Relaxed crystal structures

Ni27MnO28 (C2/m), relaxed in r2SCAN+U:
{"group": "C2/m", "cell": {"a": 5.137, "b": 20.761, "c": 9.818, "beta": 100.04}, "sites": [["Mn", "2a", 0, 0, 0], ["Ni", "4g", 0, 0.1437, 0], ["Ni", "4g", 0, 0.2857, 0], ["Ni", "4g", 0, 0.4279, 0], ["Ni", "4i", 0.7515, 0, 0.2522], ["Ni", "8j", 0.7495, 0.1434, 0.2509], ["Ni", "8j", 0.7495, 0.2857, 0.2501], ["Ni", "8j", 0.7515, 0.4281, 0.2515], ["Ni", "2d", 0, 0.5, 0.5], ["Ni", "4h", 0, 0.0716, 0.5], ["Ni", "4h", 0, 0.2144, 0.5], ["Ni", "4h", 0, 0.3569, 0.5], ["O", "4i", 0.3853, 0, 0.1285], ["O", "8j", 0.3739, 0.1429, 0.1249], ["O", "8j", 0.3748, 0.2853, 0.125], ["O", "8j", 0.8729, 0.0735, 0.1285], ["O", "4i", 0.126, 0, 0.3752], ["O", "8j", 0.1256, 0.1431, 0.3755], ["O", "8j", 0.1244, 0.2854, 0.3751], ["O", "8j", 0.1252, 0.4283, 0.3761]]}

Ni27MnO28 (C2/m), relaxed in r2SCANh:
{"group": "C2/m", "cell": {"a": 5.112, "b": 20.66, "c": 9.764, "beta": 100.05}, "sites": [["Mn", "2a", 0, 0, 0], ["Ni", "4g", 0, 0.1436, 0], ["Ni", "4g", 0, 0.2857, 0], ["Ni", "4g", 0, 0.428, 0], ["Ni", "4i", 0.7516, 0, 0.2522], ["Ni", "8j", 0.7495, 0.1434, 0.251], ["Ni", "8j", 0.7495, 0.2857, 0.2501], ["Ni", "8j", 0.7514, 0.4282, 0.2515], ["Ni", "2d", 0, 0.5, 0.5], ["Ni", "4h", 0, 0.0716, 0.5], ["Ni", "4h", 0, 0.2143, 0.5], ["Ni", "4h", 0, 0.3569, 0.5], ["O", "4i", 0.3854, 0, 0.1286], ["O", "8j", 0.3739, 0.1429, 0.1249], ["O", "8j", 0.3749, 0.2853, 0.1249], ["O", "8j", 0.8729, 0.0735, 0.1286], ["O", "4i", 0.1261, 0, 0.3753], ["O", "8j", 0.1256, 0.1431, 0.3755], ["O", "8j", 0.1244, 0.2854, 0.3751], ["O", "8j", 0.1252, 0.4283, 0.3761]]}

Ni15MnO16 (Immm), relaxed in r2SCAN+U:
{"group": "Immm", "cell": {"a": 5.941, "b": 11.868, "c": 16.792}, "sites": [["Mn", "4i", 0, 0, 0.1262], ["Ni", "4i", 0, 0, 0.3758], ["Ni", "4j", 0.5, 0, 0.1251], ["Ni", "4j", 0.5, 0, 0.3752], ["Ni", "8l", 0, 0.251, 0.1248], ["Ni", "8l", 0, 0.248, 0.3749], ["Ni", "8n", 0.252, 0.1264, 0], ["Ni", "8n", 0.2497, 0.3754, 0], ["Ni", "16o", 0.2512, 0.1256, 0.2506], ["O", "2a", 0, 0, 0], ["O", "2b", 0, 0.5, 0.5], ["O", "2c", 0.5, 0.5, 0], ["O", "2d", 0.5, 0, 0.5], ["O", "4g", 0, 0.2498, 0], ["O", "4h", 0, 0.2488, 0.5], ["O", "16o", 0.2565, 0.1286, 0.1252], ["O", "16o", 0.2484, 0.3756, 0.1248], ["O", "4i", 0, 0, 0.2537], ["O", "4j", 0.5, 0, 0.2497], ["O", "8l", 0, 0.2493, 0.2492]]}

Na4Ni5Nb2O12 (P2), relaxed in r2SCAN+U:
{"group": "P2", "cell": {"a": 5.175, "b": 9.216, "c": 5.483, "beta": 107.99}, "sites": [["Nb", "1a", 0, 0, 0], ["Nb", "1c", 0.5, 0.4909, 0], ["Ni", "1a", 0, 0.3238, 0], ["Ni", "1a", 0, 0.6636, 0], ["Ni", "1c", 0.5, 0.1513, 0], ["Ni", "1c", 0.5, 0.8283, 0], ["Ni", "1b", 0, 0.4868, 0.5], ["Na", "1b", 0, 0.8263, 0.5], ["Na", "1d", 0.5, -0.0011, 0.5], ["Na", "1d", 0.5, 0.3046, 0.5], ["Na", "1d", 0.5, 0.6734, 0.5], ["O", "2e", 0.7463, -0.0126, 0.2066], ["O", "2e", 0.2348, 0.1545, 0.2002], ["O", "2e", 0.2303, 0.8329, 0.2075], ["O", "2e", 0.2455, 0.4927, 0.2219], ["O", "2e", 0.7406, 0.3465, 0.2215], ["O", "2e", 0.7438, 0.6422, 0.2255]]}

Ni15MnO16 (P-1), relaxed in r2SCAN+U:
{"group": "P-1", "cell": {"a": 5.144, "b": 11.881, "c": 9.837, "alpha": 90.01, "beta": 100.03, "gamma": 90}, "sites": [["Mn", "2i", 0.8741, 0.1262, 0.1262], ["Ni", "2i", 0.8747, 0.3765, 0.125], ["Ni", "2i", 0.8745, 0.624, 0.126], ["Ni", "2i", 0.8765, 0.8735, 0.1273], ["Ni", "2i", 0.3766, -0.0004, 0.1265], ["Ni", "2i", 0.3744, 0.2515, 0.125], ["Ni", "2i", 0.3746, 0.5, 0.1251], ["Ni", "2i", 0.3765, 0.7489, 0.1265], ["Ni", "2i", 0.1265, -0.0004, 0.3765], ["Ni", "2i", 0.1267, 0.2512, 0.3765], ["Ni", "2i", 0.1246, 0.5, 0.3751], ["Ni", "2i", 0.1246, 0.7492, 0.3751], ["Ni", "2i", 0.6265, 0.1255, 0.3772], ["Ni", "2i", 0.6246, 0.376, 0.3759], ["Ni", "2i", 0.6247, 0.6244, 0.375], ["Ni", "2i", 0.6246, 0.874, 0.376], ["O", "1a", 0, 0, 0], ["O", "1c", 0, 0.5, 0], ["O", "2i", 0.0018, 0.2542, 0.9964], ["O", "2i", 0.4887, 0.1252, 0.9964], ["O", "2i", 0.5011, 0.3752, 0.0001], ["O", "2i", 0.7482, 0.9968, 0.2547], ["O", "2i", 0.7476, 0.2541, 0.2536], ["O", "2i", 0.7493, 0.5, 0.2501], ["O", "2i", 0.75, 0.7489, 0.2511], ["O", "2i", 0.261, 0.1255, 0.254], ["O", "2i", 0.2486, 0.3752, 0.2498], ["O", "2i", 0.2505, 0.6244, 0.2506], ["O", "2i", 0.25, 0.8747, 0.2502], ["O", "1f", 0.5, 0, 0.5], ["O", "1h", 0.5, 0.5, 0.5], ["O", "2i", 0.5007, 0.251, 0.5009], ["O", "2i", 0.0004, 0.1256, 0.4996], ["O", "2i", 0.001, 0.3756, 0.5006]]}

Ni31MnO32 (Immm), relaxed in r2SCAN+U:
{"group": "Immm", "cell": {"a": 5.93, "b": 11.844, "c": 16.762}, "sites": [["Mn", "2a", 0, 0, 0], ["Ni", "2b", 0, 0.5, 0.5], ["Ni", "2c", 0.5, 0.5, 0], ["Ni", "2d", 0.5, 0, 0.5], ["Ni", "4g", 0, 0.2513, 0], ["Ni", "4h", 0, 0.2483, 0.5], ["Ni", "16o", 0.251, 0.1257, 0.1256], ["Ni", "16o", 0.2499, 0.3752, 0.125], ["Ni", "4i", 0, 0, 0.2508], ["Ni", "4j", 0.5, 0, 0.2502], ["Ni", "8l", 0, 0.2497, 0.2498], ["O", "4i", 0, 0, 0.1284], ["O", "4i", 0, 0, 0.3753], ["O", "4j", 0.5, 0, 0.1248], ["O", "4j", 0.5, 0, 0.3749], ["O", "8l", 0, 0.2499, 0.1248], ["O", "8l", 0, 0.2495, 0.3743], ["O", "8n", 0.2556, 0.1284, 0], ["O", "8n", 0.2492, 0.3758, 0], ["O", "16o", 0.2508, 0.1252, 0.2502]]}

Ni31MnO32 (P2/m), relaxed in r2SCAN+U:
{"group": "P2/m", "cell": {"a": 5.127, "b": 11.861, "c": 9.829, "beta": 99.94}, "sites": [["Mn", "1a", 0, 0, 0], ["Ni", "1b", 0, 0.5, 0], ["Ni", "2i", 0, 0.2515, 0], ["Ni", "2j", 0.5, 0.1263, 0], ["Ni", "2j", 0.5, 0.3753, 0], ["Ni", "2m", 0.7513, 0, 0.252], ["Ni", "2n", 0.7497, 0.5, 0.2501], ["Ni", "4o", 0.7494, 0.251, 0.2509], ["Ni", "4o", 0.2514, 0.1258, 0.2513], ["Ni", "4o", 0.2495, 0.3753, 0.2501], ["Ni", "1g", 0.5, 0, 0.5], ["Ni", "1h", 0.5, 0.5, 0.5], ["Ni", "2l", 0.5, 0.2505, 0.5], ["Ni", "2k", 0, 0.1254, 0.5], ["Ni", "2k", 0, 0.3753, 0.5], ["O", "2m", 0.3855, 0, 0.1281], ["O", "2n", 0.3749, 0.5, 0.1251], ["O", "4o", 0.3738, 0.2503, 0.1249], ["O", "4o", 0.8725, 0.1286, 0.1283], ["O", "4o", 0.8747, 0.3756, 0.125], ["O", "2m", 0.1259, 0, 0.3751], ["O", "2n", 0.1246, 0.5, 0.375], ["O", "4o", 0.1256, 0.2505, 0.3755], ["O", "4o", 0.625, 0.1254, 0.376], ["O", "4o", 0.6246, 0.3755, 0.3752]]}

Ni31MnO32 (Pmmm), relaxed in r2SCAN+U:
{"group": "Pmmm", "cell": {"a": 2.966, "b": 11.841, "c": 16.762}, "sites": [["Mn", "1a", 0, 0, 0], ["Ni", "1e", 0, 0.5, 0], ["Ni", "2m", 0, 0.2529, 0], ["Ni", "1c", 0, 0, 0.5], ["Ni", "1g", 0, 0.5, 0.5], ["Ni", "2n", 0, 0.2502, 0.5], ["Ni", "2q", 0, 0, 0.2514], ["Ni", "2r", 0, 0.5, 0.2504], ["Ni", "4u", 0, 0.2505, 0.2507], ["Ni", "4v", 0.5, 0.1265, 0.1266], ["Ni", "4v", 0.5, 0.3755, 0.1254], ["Ni", "4v", 0.5, 0.1252, 0.3755], ["Ni", "4v", 0.5, 0.3752, 0.3753], ["O", "2o", 0.5, 0.1316, 0], ["O", "2o", 0.5, 0.3767, 0], ["O", "2p", 0.5, 0.1252, 0.5], ["O", "2p", 0.5, 0.3751, 0.5], ["O", "4v", 0.5, 0.1257, 0.2509], ["O", "4v", 0.5, 0.3753, 0.2504], ["O", "2q", 0, 0, 0.1287], ["O", "2r", 0, 0.5, 0.1255], ["O", "4u", 0, 0.2505, 0.1259], ["O", "2q", 0, 0, 0.3757], ["O", "2r", 0, 0.5, 0.3752], ["O", "4u", 0, 0.2502, 0.3754]]}
